Relaxed surfaces of CuCrZrS4 (Imma)

Miller indices refer to the conventional cell with roughly a = 7.2 Å, b = 7.3 Å, c = 10.2 Å. A slab's termination, or an adsorbate's site, needn't be the most stable one. Unless it was free, the lattice is the bulk crystal's, which may come from another functional.

A (110) slab (8 Cr, 8 Cu, 32 S and 8 Zr atoms), relaxed in r2SCAN:
56
Lattice="10.1118 0 0 0 10.2166 0 0 0 25.2165" pbc="T T F"
S 7.71 0.006 8.58
S 2.682 5.147 8.556
S 2.336 0.101 8.734
S 4.991 2.657 8.72
S 7.435 5.197 8.696
S 0.013 7.796 8.694
S 0.015 2.374 8.939
S 5.11 7.429 8.852
Zr 2.547 2.761 9.017
Cr 5.015 5.018 9.016
Zr 7.705 7.826 8.982
Cr 10.041 10.194 9.033
Cu 3.125 8.313 9.21
Cu 6.321 1.227 9.917
Cu 1.311 6.353 9.944
Zr 7.696 4.948 11.123
S 0.023 0.101 11.341
S 7.673 2.457 11.346
S 5.112 5.205 11.323
Zr 2.615 10.159 11.302
Cr 0.016 2.525 11.363
S 2.444 2.539 11.436
S 0.085 4.99 11.423
S 2.64 7.614 11.398
Cr 5.103 7.624 11.361
S 7.532 7.569 11.398
S 5.133 10.086 11.408
Cu 3.868 3.843 12.622
Cu 8.925 8.885 12.598
S 0.076 2.642 13.812
S 7.696 5.114 13.822
S 2.475 5.159 13.823
S 5.141 7.738 13.797
S 7.5 10.189 13.784
S 2.616 0.054 13.872
S 5.079 2.41 13.879
Zr 7.67 2.568 13.916
Cr 0.047 5.104 13.859
S 0.056 7.523 13.896
Cr 5.072 10.203 13.857
Zr 2.64 7.78 14.098
Cu 1.265 1.284 15.302
Cu 6.366 6.375 15.276
Cu 8.181 4.414 16.009
Cr 4.984 2.534 16.187
Zr 2.648 4.903 16.239
Cr 10.071 7.71 16.203
Zr 7.6 9.967 16.204
S 5.07 0.137 16.281
S 0.053 5.3 16.368
S 7.39 2.411 16.485
S 5.068 4.931 16.525
S 2.379 7.532 16.525
S 10.046 10.072 16.498
S 2.653 2.505 16.64
S 7.738 7.581 16.662

A (110) slab with CO added as an adsorbate (1 C, 8 Cr, 8 Cu, 1 O, 32 S and 8 Zr atoms), relaxed in r2SCAN with the first 41 atoms held:
58
Lattice="10.1118 0 0 0 10.2166 0 0 0 25.2165" pbc="T T F"
S 7.71 0.006 7.33
S 2.682 5.147 7.306
S 7.435 5.197 7.446
S 0.013 7.796 7.444
S 2.336 0.101 7.484
S 4.991 2.657 7.47
S 5.11 7.429 7.602
S 0.015 2.374 7.689
Zr 7.705 7.826 7.732
Zr 2.547 2.761 7.767
Cr 5.015 5.018 7.766
Cr 10.041 10.194 7.783
Cu 3.125 8.313 7.96
Cu 6.321 1.227 8.667
Cu 1.311 6.353 8.694
Zr 7.696 4.948 9.873
S 0.023 0.101 10.091
Cr 0.016 2.525 10.113
S 7.673 2.457 10.096
S 5.112 5.205 10.073
S 2.64 7.614 10.148
Cr 5.103 7.624 10.111
S 7.532 7.569 10.148
Zr 2.615 10.159 10.052
S 2.444 2.539 10.186
S 0.085 4.99 10.173
S 5.133 10.086 10.158
Cu 8.925 8.885 11.348
Cu 3.868 3.843 11.372
S 5.141 7.738 12.547
S 7.5 10.189 12.534
S 2.616 0.054 12.622
S 5.079 2.41 12.629
S 0.076 2.642 12.562
Cr 0.047 5.104 12.609
S 7.696 5.114 12.572
S 2.475 5.159 12.573
S 0.056 7.523 12.646
Cr 5.072 10.203 12.607
Zr 7.67 2.568 12.666
Zr 2.64 7.78 12.848
Cu 1.255 1.273 14.037
Cu 6.36 6.379 14.021
Cu 8.157 4.434 14.758
Zr 7.622 9.956 14.945
S 5.084 0.107 15.038
Cr 5.012 2.508 15.043
Zr 2.641 4.915 14.981
Cr 10.077 7.7 14.953
S 0.05 5.293 15.117
S 7.451 2.394 15.237
S 5.066 4.948 15.3
S 2.383 7.533 15.278
S 10.062 10.057 15.26
S 2.616 2.519 15.38
S 7.744 7.57 15.411
C 4.993 2.462 17.069
O 4.977 2.435 18.199

A (110) slab (8 Cr, 8 Cu, 32 S and 8 Zr atoms), relaxed in HSE06+D4 with the first 41 atoms held:
56
Lattice="10.1118 0 0 0 10.2166 0 0 0 25.2165" pbc="T T F"
S 7.71 0.006 7.33
S 2.682 5.147 7.306
S 7.435 5.197 7.446
S 0.013 7.796 7.444
S 2.336 0.101 7.484
S 4.991 2.657 7.47
S 5.11 7.429 7.602
S 0.015 2.374 7.689
Zr 7.705 7.826 7.732
Zr 2.547 2.761 7.767
Cr 5.015 5.018 7.766
Cr 10.041 10.194 7.783
Cu 3.125 8.313 7.96
Cu 6.321 1.227 8.667
Cu 1.311 6.353 8.694
Zr 7.696 4.948 9.873
S 0.023 0.101 10.091
Cr 0.016 2.525 10.113
S 7.673 2.457 10.096
S 5.112 5.205 10.073
S 2.64 7.614 10.148
Cr 5.103 7.624 10.111
S 7.532 7.569 10.148
Zr 2.615 10.159 10.052
S 2.444 2.539 10.186
S 0.085 4.99 10.173
S 5.133 10.086 10.158
Cu 8.925 8.885 11.348
Cu 3.868 3.843 11.372
S 5.141 7.738 12.547
S 7.5 10.189 12.534
S 2.616 0.054 12.622
S 5.079 2.41 12.629
S 0.076 2.642 12.562
Cr 0.047 5.104 12.609
S 7.696 5.114 12.572
S 2.475 5.159 12.573
S 0.056 7.523 12.646
Cr 5.072 10.203 12.607
Zr 7.67 2.568 12.666
Zr 2.64 7.78 12.848
Cu 6.345 6.384 14.006
Cu 1.247 1.275 14.058
Cu 8.175 4.407 14.8
Cr 4.978 2.519 14.928
Cr 10.07 7.698 14.945
Zr 7.588 9.939 14.936
S 5.065 0.125 15.012
Zr 2.658 4.898 14.973
S 0.075 5.299 15.085
S 7.381 2.375 15.198
S 2.389 7.529 15.249
S 10.009 10.05 15.245
S 5.06 4.905 15.264
S 2.655 2.522 15.377
S 7.748 7.571 15.401

A (110) slab with CO added as an adsorbate (1 C, 8 Cr, 8 Cu, 1 O, 32 S and 8 Zr atoms), relaxed in HSE06+D4 with the first 41 atoms held:
58
Lattice="10.1118 0 0 0 10.2166 0 0 0 25.2165" pbc="T T F"
S 7.71 0.006 7.33
S 2.682 5.147 7.306
S 7.435 5.197 7.446
S 0.013 7.796 7.444
S 2.336 0.101 7.484
S 4.991 2.657 7.47
S 5.11 7.429 7.602
S 0.015 2.374 7.689
Zr 7.705 7.826 7.732
Zr 2.547 2.761 7.767
Cr 5.015 5.018 7.766
Cr 10.041 10.194 7.783
Cu 3.125 8.313 7.96
Cu 6.321 1.227 8.667
Cu 1.311 6.353 8.694
Zr 7.696 4.948 9.873
S 0.023 0.101 10.091
Cr 0.016 2.525 10.113
S 7.673 2.457 10.096
S 5.112 5.205 10.073
S 2.64 7.614 10.148
Cr 5.103 7.624 10.111
S 7.532 7.569 10.148
Zr 2.615 10.159 10.052
S 2.444 2.539 10.186
S 0.085 4.99 10.173
S 5.133 10.086 10.158
Cu 8.925 8.885 11.348
Cu 3.868 3.843 11.372
S 5.141 7.738 12.547
S 7.5 10.189 12.534
S 2.616 0.054 12.622
S 5.079 2.41 12.629
S 0.076 2.642 12.562
Cr 0.047 5.104 12.609
S 7.696 5.114 12.572
S 2.475 5.159 12.573
S 0.056 7.523 12.646
Cr 5.072 10.203 12.607
Zr 7.67 2.568 12.666
Zr 2.64 7.78 12.848
Cu 1.237 1.264 14.045
Cu 6.342 6.385 14.002
Cu 8.153 4.42 14.801
Cr 10.073 7.685 14.949
Zr 7.608 9.931 14.927
S 5.08 0.097 15.02
Cr 5.009 2.495 15.009
Zr 2.65 4.907 14.964
S 0.072 5.29 15.087
S 7.437 2.355 15.203
S 5.056 4.922 15.296
S 2.39 7.528 15.252
S 10.025 10.035 15.256
S 2.626 2.533 15.364
S 7.75 7.563 15.406
C 4.98 2.453 17.065
O 4.951 2.43 18.186

A (110) slab with H added as an adsorbate (8 Cr, 8 Cu, 1 H, 32 S and 8 Zr atoms, net moment 0.7 μB), relaxed in RPBE with the first 41 atoms held:
57
Lattice="10.2191 0 0 0 10.353 0 0 0 25.353" pbc="T T F"
S 7.82 5.286 7.271
S 7.385 0.273 7.421
S 5.148 7.945 7.441
Cu 8.77 8.988 7.42
S 2.665 10.351 7.37
S 10.091 2.744 7.506
S 2.367 5.307 7.496
S 0.119 7.54 7.637
S 5.093 2.414 7.744
Zr 7.624 2.914 7.847
Cr 10.142 5.101 7.809
Zr 2.741 7.927 7.811
Cr 4.986 10.339 7.823
Cu 1.264 1.3 8.689
Cu 6.427 6.438 8.734
Zr 2.638 5.016 9.958
Zr 7.765 10.244 10.008
S 5.142 0.134 10.135
S 0.029 5.316 10.122
S 2.629 2.518 10.226
Cr 5.096 2.576 10.183
S 5.161 5.061 10.237
S 2.474 7.673 10.228
S 7.758 7.738 10.21
Cr 0.01 7.756 10.163
S 0.061 10.24 10.206
S 7.547 2.551 10.257
Cu 9.004 3.897 11.439
Cu 3.894 9.041 11.417
S 2.437 0.035 12.6
S 7.739 0.068 12.63
S 2.648 5.2 12.647
S 7.583 5.265 12.628
S 0.052 7.878 12.619
Cr 10.205 0.009 12.674
S 0.032 2.451 12.721
S 5.17 2.698 12.651
Cr 5.12 5.183 12.694
S 5.138 7.623 12.734
Zr 2.655 2.694 12.848
Zr 7.747 7.922 12.898
Cu 6.489 1.426 14.117
Cu 1.369 6.566 14.154
Zr 7.872 5.021 15.038
Zr 2.31 10.032 14.986
S 10.106 0.133 15.13
Cr 10.109 2.602 15.053
Cr 5.093 7.725 15.138
S 5.243 5.326 15.232
S 5.044 10.239 15.311
S 0.074 4.977 15.398
S 7.551 7.582 15.402
S 2.283 2.262 15.469
Cu 3.677 3.889 15.482
S 7.805 2.596 15.591
S 2.724 7.716 15.669
H 5.251 0.14 16.626

A (110) slab (8 Cr, 8 Cu, 32 S and 8 Zr atoms), relaxed in RPBE with the first 41 atoms held:
56
Lattice="10.2191 0 0 0 10.353 0 0 0 25.353" pbc="T T F"
S 7.82 5.286 7.271
S 7.385 0.273 7.421
S 5.148 7.945 7.441
Cu 8.77 8.988 7.42
S 2.665 10.351 7.37
S 10.091 2.744 7.506
S 2.367 5.307 7.496
S 0.119 7.54 7.637
S 5.093 2.414 7.744
Zr 7.624 2.914 7.847
Cr 10.142 5.101 7.809
Zr 2.741 7.927 7.811
Cr 4.986 10.339 7.823
Cu 1.264 1.3 8.689
Cu 6.427 6.438 8.734
Zr 2.638 5.016 9.958
Zr 7.765 10.244 10.008
S 5.142 0.134 10.135
S 0.029 5.316 10.122
S 2.629 2.518 10.226
Cr 5.096 2.576 10.183
S 5.161 5.061 10.237
S 2.474 7.673 10.228
S 7.758 7.738 10.21
Cr 0.01 7.756 10.163
S 0.061 10.24 10.206
S 7.547 2.551 10.257
Cu 9.004 3.897 11.439
Cu 3.894 9.041 11.417
S 2.437 0.035 12.6
S 7.739 0.068 12.63
S 2.648 5.2 12.647
S 7.583 5.265 12.628
S 0.052 7.878 12.619
Cr 10.205 0.009 12.674
S 0.032 2.451 12.721
S 5.17 2.698 12.651
Cr 5.12 5.183 12.694
S 5.138 7.623 12.734
Zr 2.655 2.694 12.848
Zr 7.747 7.922 12.898
Cu 1.316 6.499 14.125
Cu 6.366 1.28 14.166
Cr 10.092 2.6 15.034
Zr 7.845 5.007 15.043
Cr 5.026 7.836 15.048
Zr 2.511 10.026 15.01
S 10.199 0.171 15.111
S 5.224 5.398 15.217
S 2.272 2.314 15.436
Cu 3.655 3.951 15.434
S 0.034 4.994 15.412
S 7.471 7.629 15.36
S 4.978 10.193 15.356
S 7.77 2.585 15.486
S 2.705 7.654 15.586

A (110) slab (12 Cr, 12 Cu, 48 S and 12 Zr atoms), relaxed in r2SCAN:
84
Lattice="10.1118 0 0 0 10.2166 0 0 0 30.3247" pbc="T T F"
S 2.681 5.152 8.52
S 7.698 0 8.582
S 2.314 0.128 8.72
S 4.975 2.654 8.737
S 7.42 5.205 8.699
S 0.008 7.8 8.68
S 5.113 7.427 8.851
S 0.005 2.37 8.952
Zr 2.532 2.78 9.027
Cr 5.009 5.017 9.021
Zr 7.703 7.816 8.993
Cr 10.022 10.191 9.045
Cu 3.164 8.375 9.175
Cu 6.302 1.211 9.917
Cu 1.275 6.312 9.902
Zr 7.688 4.959 11.147
S 7.667 2.456 11.319
S 5.089 5.19 11.332
S 2.616 7.61 11.312
Zr 2.603 10.182 11.287
S 0.01 0.081 11.36
Cr 0.012 2.514 11.37
S 0.079 4.976 11.42
Cr 5.098 7.615 11.358
S 7.527 7.587 11.413
S 5.126 10.081 11.433
S 2.447 2.546 11.454
Cu 3.876 3.823 12.697
Cu 8.896 8.897 12.676
S 0.039 2.63 13.817
S 7.685 5.085 13.781
S 5.097 7.733 13.786
Zr 7.61 2.566 13.872
Cr 0.011 5.08 13.873
S 2.453 5.105 13.908
Zr 2.548 7.657 13.913
S 2.618 10.204 13.852
Cr 5.065 10.185 13.884
S 7.504 10.195 13.904
S 5.051 2.402 14.019
S 10.108 7.516 14.003
Cu 6.329 6.33 15.131
Cu 1.273 1.26 15.197
S 5.052 0.074 16.325
S 10.107 5.188 16.309
S 7.509 2.485 16.42
Cr 0.009 7.622 16.444
S 2.448 7.612 16.424
Zr 7.604 10.15 16.415
S 2.629 2.505 16.547
Cr 5.067 2.51 16.454
Zr 2.555 5.025 16.456
S 5.095 4.96 16.511
S 7.674 7.603 16.476
S 0.041 10.074 16.542
Cu 8.932 3.767 17.63
Cu 3.84 8.91 17.651
S 2.471 0.003 18.914
S 5.135 2.614 18.907
S 7.503 5.044 18.874
S 0.07 7.726 18.895
S 0.033 2.4 18.996
S 2.611 5.134 19.009
Cr 5.068 5.076 18.958
S 5.065 7.509 18.968
Zr 7.659 7.625 19.041
Cr 0.042 10.192 18.97
S 7.672 10.197 19.016
Zr 2.631 2.631 19.181
Cu 6.331 1.278 20.426
Cu 1.246 6.38 20.411
Cu 8.219 9.432 21.152
Cr 10.065 2.573 21.307
Zr 7.588 4.81 21.3
Cr 4.966 7.616 21.282
Zr 2.647 9.99 21.335
S 5.061 5.219 21.376
S 0.057 0.163 21.477
S 2.364 2.384 21.629
S 10.03 4.937 21.591
S 7.37 7.462 21.608
S 5.063 10.006 21.647
S 2.642 7.59 21.747
S 7.737 2.438 21.808

A (001) slab (8 Cr, 8 Cu, 32 S and 8 Zr atoms), relaxed in r2SCAN with the first 28 atoms held:
56
Lattice="7.2035 0 0 0 7.2449 0 0 0 33.9938" pbc="T T F"
Zr 5.403 1.811 12.638
S 3.606 3.622 12.556
S 7.199 3.622 12.556
Zr 5.403 5.434 12.638
S 3.606 0 12.719
S 7.199 0 12.719
Cu 1.801 3.622 13.949
S 1.801 1.66 15.142
S 1.801 5.585 15.142
Cr 0 0 15.166
Cr 3.602 0 15.166
S 5.403 1.66 15.189
S 5.403 5.585 15.189
Cu 5.403 3.622 16.382
S 0.005 0 17.612
S 3.597 0 17.612
Zr 1.801 1.811 17.694
Zr 1.801 5.434 17.694
S 0.005 3.622 17.775
S 3.597 3.622 17.775
Cu 5.403 0 19.005
S 1.801 1.963 20.245
S 5.403 1.963 20.198
Cr 0 3.622 20.222
Cr 3.602 3.622 20.222
S 1.801 5.282 20.245
S 5.403 5.282 20.198
Cu 1.801 0 21.438
S 0.09 0 7.395
S 3.512 0 7.395
S 0.053 3.622 7.656
S 3.549 3.622 7.656
Zr 1.801 1.78 7.863
Zr 1.801 5.465 7.863
Cu 5.403 0 8.71
S 5.403 1.942 10.067
Cr 3.641 3.622 10.108
Cr 7.164 3.622 10.108
S 5.403 5.302 10.067
S 1.801 1.984 10.272
S 1.801 5.261 10.272
Cu 1.801 0 11.379
S 3.628 0 22.709
S 7.178 0 22.709
S 0.024 3.622 22.678
S 3.578 3.622 22.678
Zr 5.403 1.853 22.77
Zr 5.403 5.392 22.77
Cu 1.801 3.622 24.233
Cr 0.134 0 25.01
Cr 3.468 0 25.01
Cu 5.403 3.622 25.218
S 1.801 1.592 25.275
S 1.801 5.653 25.275
S 5.403 1.506 25.358
S 5.403 5.739 25.358

A (011) slab (8 Cr, 8 Cu, 32 S and 8 Zr atoms), relaxed in r2SCAN:
56
Lattice="7.2449 0 0 0 12.4153 0 0 0 26.734" pbc="T T F"
Cr 0 0.066 8.03
S 3.622 8.221 8.828
Cu 3.622 10.392 8.821
S 2.047 5.019 8.892
S 5.198 5.019 8.892
S 0 8.376 8.935
S 0 2.097 8.984
S 1.672 11.378 9.018
S 5.573 11.378 9.018
S 3.622 2.052 9.079
Cu 0 4.413 9.152
Zr 1.805 7.117 10.179
Zr 5.44 7.117 10.179
Cr 3.622 4.109 10.443
Cr 0 10.258 10.484
Zr 1.864 1.146 10.616
Zr 5.381 1.146 10.616
S 3.622 6.14 11.743
S 0 6.294 11.884
S 1.669 9.218 11.855
S 5.576 9.218 11.855
S 0 12.294 11.86
S 3.622 0 11.998
S 1.943 3.162 12.015
S 5.302 3.162 12.015
Cu 3.622 10.188 12.584
Cu 0 4.179 12.725
Cr 0 8.231 13.287
Cr 3.622 2.032 13.448
Cu 3.622 6.083 14.01
Cu 0 0.075 14.151
S 1.679 7.101 14.72
S 5.565 7.101 14.72
S 0 10.263 14.737
S 1.953 1.045 14.88
S 5.292 1.045 14.88
S 3.622 3.969 14.851
S 3.622 10.384 14.875
S 0 4.123 14.992
Zr 1.758 9.116 16.119
Zr 5.487 9.116 16.119
Cr 3.622 0.005 16.251
Cr 0 6.154 16.292
Zr 1.818 3.146 16.556
Zr 5.427 3.146 16.556
Cu 3.622 5.85 17.583
S 0 8.211 17.656
S 1.95 11.3 17.717
S 5.295 11.3 17.717
S 3.622 1.887 17.8
S 1.575 5.244 17.844
S 5.67 5.244 17.844
S 3.622 8.165 17.751
S 0 2.041 17.906
Cu 0 12.286 17.915
Cr 3.622 10.196 18.705

A (211) slab (16 Cr, 16 Cu, 64 S and 16 Zr atoms), relaxed in r2SCAN with the first 44 atoms held:
112
Lattice="12.4153 0 0 4.0561 13.7905 0 0 0 27.22" pbc="T T F"
Cr 2.028 3.089 11.38
Zr 3.042 6.537 11.38
Zr 9.25 6.537 11.38
Cr 4.056 9.984 11.38
Zr 5.07 13.432 11.38
Zr 11.278 13.432 11.38
Cu 6.2 3.737 11.78
Cu 8.228 10.632 11.78
S 3.092 0.981 12.029
S 5.12 7.876 12.029
S 4.018 4.3 12.127
S 6.046 11.195 12.127
S 10.359 4.381 12.177
S 12.387 11.276 12.177
S 9.3 0.821 12.286
S 11.328 7.717 12.286
Cr 12.354 5.585 12.921
Cr 14.382 12.48 12.921
S 13.379 3.454 13.555
S 15.408 10.349 13.555
S 14.349 6.79 13.665
S 8.274 6.87 13.714
S 16.377 13.685 13.665
S 10.302 13.766 13.714
S 7.172 3.294 13.813
S 9.2 10.19 13.813
Cu 4.064 0.538 14.062
Cu 6.092 7.434 14.062
Cr 8.236 1.186 14.462
Zr 3.042 4.634 14.462
Zr 9.25 4.634 14.462
Cr 10.264 8.081 14.462
Zr 5.07 11.529 14.462
Zr 11.278 11.529 14.462
Cu 12.408 1.833 14.862
Cu 14.436 8.729 14.862
S 11.328 5.973 15.111
S 13.356 12.868 15.111
S 10.225 2.397 15.21
S 12.253 9.292 15.21
S 4.151 2.478 15.26
S 6.179 9.373 15.26
S 5.12 5.814 15.369
S 7.148 12.709 15.369
S 12.395 3.44 7.146
S 14.423 10.336 7.146
S 6.442 3.805 7.25
S 8.47 10.701 7.25
S 5.178 0.178 7.685
S 7.206 7.073 7.685
Zr 7.065 1.717 8.408
Cu 4.656 4.343 8.421
Zr 9.093 8.613 8.408
Cu 6.684 11.238 8.421
Zr 1.107 1.934 8.51
Cr 8.134 4.974 8.478
Zr 3.136 8.829 8.51
Cr 10.162 11.87 8.478
Cu 12.056 4.77 8.89
S 4.044 6.452 8.921
Cu 14.084 11.666 8.89
S 6.072 13.347 8.921
S 9.177 2.876 8.969
S 10.186 6.204 8.965
S 11.205 9.771 8.969
S 12.214 13.1 8.965
S 3.225 2.835 9.238
S 5.253 9.73 9.238
Cr 4.088 0.608 9.814
Cr 6.116 7.503 9.814
S 7.087 5.393 10.512
S 9.115 12.288 10.512
S 6.046 1.801 10.628
S 8.074 8.697 10.628
S 12.407 1.913 10.676
S 13.37 5.183 10.702
S 14.435 8.809 10.676
S 15.398 12.078 10.702
Cu 10.174 2.463 10.952
Cu 12.202 9.358 10.952
Cr 6.151 3.702 16.025
Cr 8.18 10.598 16.025
S 7.17 1.605 16.614
S 9.198 8.501 16.614
S 1.047 1.402 16.818
S 2.048 4.829 16.811
S 8.141 4.869 16.782
S 3.075 8.297 16.818
S 4.076 11.725 16.811
S 10.169 11.764 16.782
Cu 12.236 5.39 17.198
Cu 14.264 12.285 17.198
Cu 5.677 0.141 17.331
Cu 7.705 7.036 17.331
Zr 3.282 2.612 17.52
Zr 9.41 2.681 17.521
Zr 5.31 9.508 17.52
Zr 11.438 9.576 17.521
Cr 4.02 6.179 17.582
Cr 6.048 13.074 17.582
S 5.127 4.086 18.215
S 7.155 10.981 18.215
S 10.01 0.471 18.348
S 12.038 7.366 18.348
S 3.878 0.47 18.529
S 11.364 3.69 18.508
S 5.906 7.365 18.529
S 13.393 10.585 18.508
Cr 12.071 1.397 18.658
Cr 14.099 8.292 18.658
S 2.932 6.777 19.586
S 4.96 13.672 19.586

A (001) slab (16 Cr, 16 Cu, 64 S and 16 Zr atoms, net moment 0.6 μB), relaxed in r2SCAN with the first 58 atoms held:
112
Lattice="7.2449 0 0 0 14.4071 0 0 0 35.2236" pbc="T T F"
Cu 3.622 5.403 12.556
Cu 3.622 12.606 12.556
S 1.66 5.403 13.749
S 5.585 5.403 13.749
S 1.66 12.606 13.749
S 5.585 12.606 13.749
Cr 0 0 13.772
S 1.66 1.801 13.796
S 5.585 1.801 13.796
Cr 0 3.602 13.772
Cr 0 7.204 13.772
S 1.66 9.004 13.796
S 5.585 9.004 13.796
Cr 0 10.805 13.772
Cu 3.622 1.801 14.989
Cu 3.622 9.004 14.989
S 0 3.606 16.218
S 0 7.199 16.218
S 0 10.81 16.218
S 0 14.402 16.218
Zr 1.811 5.403 16.3
Zr 5.434 5.403 16.3
Zr 1.811 12.606 16.3
Zr 5.434 12.606 16.3
S 3.622 3.606 16.382
S 3.622 7.199 16.382
S 3.622 10.81 16.382
S 3.622 14.402 16.382
Cu 0 1.801 17.612
Cu 0 9.004 17.612
Cr 3.622 0 18.828
S 1.963 1.801 18.805
S 5.282 1.801 18.805
Cr 3.622 3.602 18.828
Cr 3.622 7.204 18.828
S 1.963 9.004 18.805
S 5.282 9.004 18.805
Cr 3.622 10.805 18.828
S 1.963 5.403 18.851
S 5.282 5.403 18.851
S 1.963 12.606 18.851
S 5.282 12.606 18.851
Cu 0 5.403 20.045
Cu 0 12.606 20.045
S 3.622 0.005 21.274
S 3.622 3.597 21.274
S 3.622 7.208 21.274
S 3.622 10.801 21.274
S 0 0.005 21.438
Zr 1.811 1.801 21.356
Zr 5.434 1.801 21.356
S 0 3.597 21.438
S 0 7.208 21.438
Zr 1.811 9.004 21.356
Zr 5.434 9.004 21.356
S 0 10.801 21.438
Cu 3.622 5.403 22.668
Cu 3.622 12.606 22.668
S 2.12 1.801 8.635
S 5.124 1.801 8.635
S 2.031 9.004 8.703
S 5.214 9.004 8.703
Cu 0 1.801 8.766
S 2.045 5.435 8.765
S 5.2 5.435 8.765
S 2.045 12.573 8.765
S 5.2 12.573 8.765
Cr 3.622 3.775 9.001
Cr 3.622 7.176 9.001
Cr 3.622 10.833 9.001
Cr 3.622 14.234 9.001
Cu 0 5.425 9.758
Cu 0 12.584 9.758
Zr 1.773 9.004 11.147
Zr 5.472 9.004 11.147
Zr 1.773 1.801 11.199
Zr 5.472 1.801 11.199
S 3.622 0.03 11.299
S 0 3.628 11.319
S 3.622 3.572 11.299
S 0 7.184 11.334
S 3.622 7.238 11.305
S 0 10.825 11.334
S 3.622 10.771 11.305
S 0 14.381 11.319
S 1.639 5.378 23.746
S 5.606 5.378 23.746
S 1.639 12.631 23.746
S 5.606 12.631 23.746
Cr 0 7.177 23.835
Cr 0 10.832 23.835
Cr 0 0.061 23.878
S 1.684 1.801 23.937
S 5.561 1.801 23.937
Cr 0 3.541 23.878
S 1.653 9.004 23.989
S 5.592 9.004 23.989
Cu 3.622 1.801 25.274
Cu 3.622 9.004 25.301
Cu 0 9.004 25.793
Zr 1.866 5.297 26.152
Zr 5.379 5.297 26.152
Zr 1.866 12.712 26.152
Zr 5.379 12.712 26.152
S 0 0.008 26.346
S 0 3.594 26.346
S 3.622 7.062 26.528
S 3.622 10.947 26.528
S 0 6.984 26.599
S 0 11.024 26.599
S 3.622 3.619 26.706
S 3.622 14.39 26.706

A (110) slab (12 Cr, 12 Cu, 48 S and 12 Zr atoms), relaxed in r2SCAN with the first 28 atoms held:
84
Lattice="10.1118 0 0 0 10.2166 0 0 0 29.1545" pbc="T T F"
Cu 8.895 3.78 12.608
Cu 3.84 8.888 12.608
S 5.079 2.603 13.778
S 0.023 7.711 13.778
Zr 2.528 2.496 13.885
S 2.61 5.047 13.882
Cr 5.056 5.05 13.885
S 7.502 5.053 13.889
Zr 7.584 7.604 13.885
Cr 0 10.158 13.885
S 2.446 10.161 13.889
S 7.666 10.155 13.882
S 10.088 2.388 13.992
S 5.033 7.497 13.992
Cu 6.272 1.211 15.162
Cu 1.216 6.32 15.162
S 10.088 0.034 16.333
S 5.033 5.143 16.333
Cr 0 2.481 16.439
S 2.446 2.478 16.436
S 7.666 2.484 16.443
Zr 7.584 5.035 16.439
S 2.61 7.593 16.443
Cr 5.056 7.589 16.439
S 7.502 7.586 16.436
Zr 2.528 10.143 16.439
S 0.023 4.928 16.546
S 5.079 10.036 16.546
S 7.706 5.056 8.508
S 2.65 10.164 8.508
S 7.377 0.062 8.7
S 10.093 2.609 8.663
S 2.322 5.171 8.7
S 5.037 7.717 8.663
S 5.109 2.263 8.802
S 0.054 7.371 8.802
Zr 7.678 2.673 8.99
Cr 10.038 4.981 8.994
Zr 2.622 7.781 8.99
Cr 4.982 10.089 8.994
Cu 3.187 3.228 9.187
Cu 8.243 8.336 9.187
Cu 1.27 1.144 9.88
Cu 6.326 6.253 9.88
S 5.057 0.056 11.304
S 2.6 2.457 11.28
S 0.001 5.164 11.304
S 7.656 7.566 11.28
Cr 5.068 2.48 11.358
S 7.494 2.496 11.408
S 5.116 4.941 11.396
Zr 2.607 5.022 11.352
Cr 0.012 7.589 11.358
S 2.439 7.604 11.408
S 0.06 10.049 11.396
Zr 7.662 10.131 11.352
Cu 3.832 3.764 17.68
Cu 8.888 8.872 17.68
S 0.05 2.571 18.866
S 2.418 5.076 18.871
S 5.106 7.679 18.866
S 7.474 10.184 18.871
S 5.064 2.359 18.962
Cr 10.104 5.04 18.972
S 7.634 5.092 18.973
S 0.008 7.467 18.962
Cr 5.048 10.149 18.972
S 2.578 10.2 18.973
Zr 7.65 2.575 19.154
Zr 2.594 7.683 19.154
Cu 1.223 1.208 20.403
Cu 6.279 6.316 20.403
Cr 4.97 2.479 21.271
Zr 2.516 4.805 21.304
Cr 10.026 7.587 21.271
Zr 7.572 9.914 21.304
S 5.03 0.059 21.361
S 10.086 5.168 21.361
S 7.397 2.336 21.574
S 4.966 4.862 21.58
S 2.341 7.445 21.574
S 10.022 9.97 21.58
S 2.64 2.406 21.726
S 7.696 7.514 21.726
